Relaxed structures: In0.8125Ga0.1875As0.625P0.375/In0.6875Ga0.3125As0.5P0.5 on InP(001)

Each layer is strained to the substrate's lattice, and an alloy is one quasirandom cell.

A superlattice of the two layers (As29Ga10In38P19), relaxed in r2SCAN:
96
Lattice="8.3226 0 0 0 8.3226 0 0 0 35.3265" pbc="T T T"
In 0.003 8.26 0.739
In 4.193 4.191 0.825
Ga 8.285 4.227 0.789
In 4.153 8.286 0.83
P 1.962 4.203 2.109
P 6.358 4.196 2.196
P 2.042 8.295 2.238
As 6.28 8.3 2.339
In 2.017 2.127 3.6
In 6.308 2.178 3.729
In 2.029 6.205 3.679
In 6.303 6.153 3.819
As 4.125 2.11 5.132
As 4.116 6.219 5.226
As 0.045 2.193 5.315
As 0.063 6.125 5.393
In 4.12 0.037 6.714
In 0.028 0.027 6.772
Ga 0.087 4.126 6.818
In 4.083 4.128 6.758
As 6.324 4.157 8.124
As 6.223 0.003 8.25
P 2.003 4.063 8.24
As 2.085 0.113 8.357
In 6.224 2.126 9.742
Ga 2.085 2.18 9.702
In 2.079 6.167 9.692
In 6.235 6.198 9.741
P 4.036 2.133 11.062
As 0.106 2.198 11.179
P 4.138 6.216 11.158
As 0.016 6.137 11.283
In 4.076 0.036 12.524
In 4.126 4.146 12.617
In 0.068 0.037 12.653
Ga 0.029 4.136 12.69
P 1.991 4.147 14.044
P 6.327 4.131 13.96
P 2.111 0.022 14.132
As 6.199 0.033 14.052
In 2.064 6.221 15.52
In 6.259 6.17 15.482
In 2.075 2.111 15.583
In 6.246 2.158 15.554
As 4.174 6.181 17.038
As 4.179 2.14 17.129
As 8.303 2.103 17.137
As 8.309 6.224 17.08
In 4.203 8.285 18.558
In 8.279 8.303 18.638
In 0.006 4.185 18.696
In 4.155 4.203 18.725
As 2.108 8.317 20.087
P 2.071 4.178 20.156
As 6.212 8.224 20.232
As 6.254 4.263 20.299
In 2.108 2.105 21.602
In 2.065 6.229 21.634
In 6.217 2.056 21.725
Ga 6.267 6.271 21.72
P 8.254 6.328 23.037
As 4.231 6.229 23.132
As 0.049 1.983 23.176
As 4.113 2.095 23.268
In 0.01 4.242 24.507
Ga 0.059 8.221 24.466
Ga 4.102 8.276 24.516
Ga 4.154 4.206 24.572
P 6.154 4.176 25.839
P 2.071 8.186 25.819
As 6.256 8.301 25.752
P 2.171 4.279 25.904
In 2.073 2.051 27.213
Ga 2.106 6.252 27.246
In 6.265 2.097 27.263
In 6.22 6.222 27.312
P 0.125 6.225 28.586
P 4.04 6.262 28.649
P 0.015 2.087 28.705
As 4.162 2.053 28.784
In 0.06 4.197 30.126
In 0.018 8.277 30.089
In 4.111 4.249 30.192
In 4.157 8.223 30.253
P 2.064 4.178 31.66
As 6.269 4.287 31.679
As 6.309 8.176 31.743
As 2.027 8.308 31.727
In 6.268 2.094 33.118
In 2.055 2.153 33.161
In 2.007 6.17 33.204
Ga 6.331 6.2 33.214
As 4.263 6.235 34.55
As 4.173 2.079 34.652
As 8.308 2.196 34.733
P 8.229 6.121 34.66
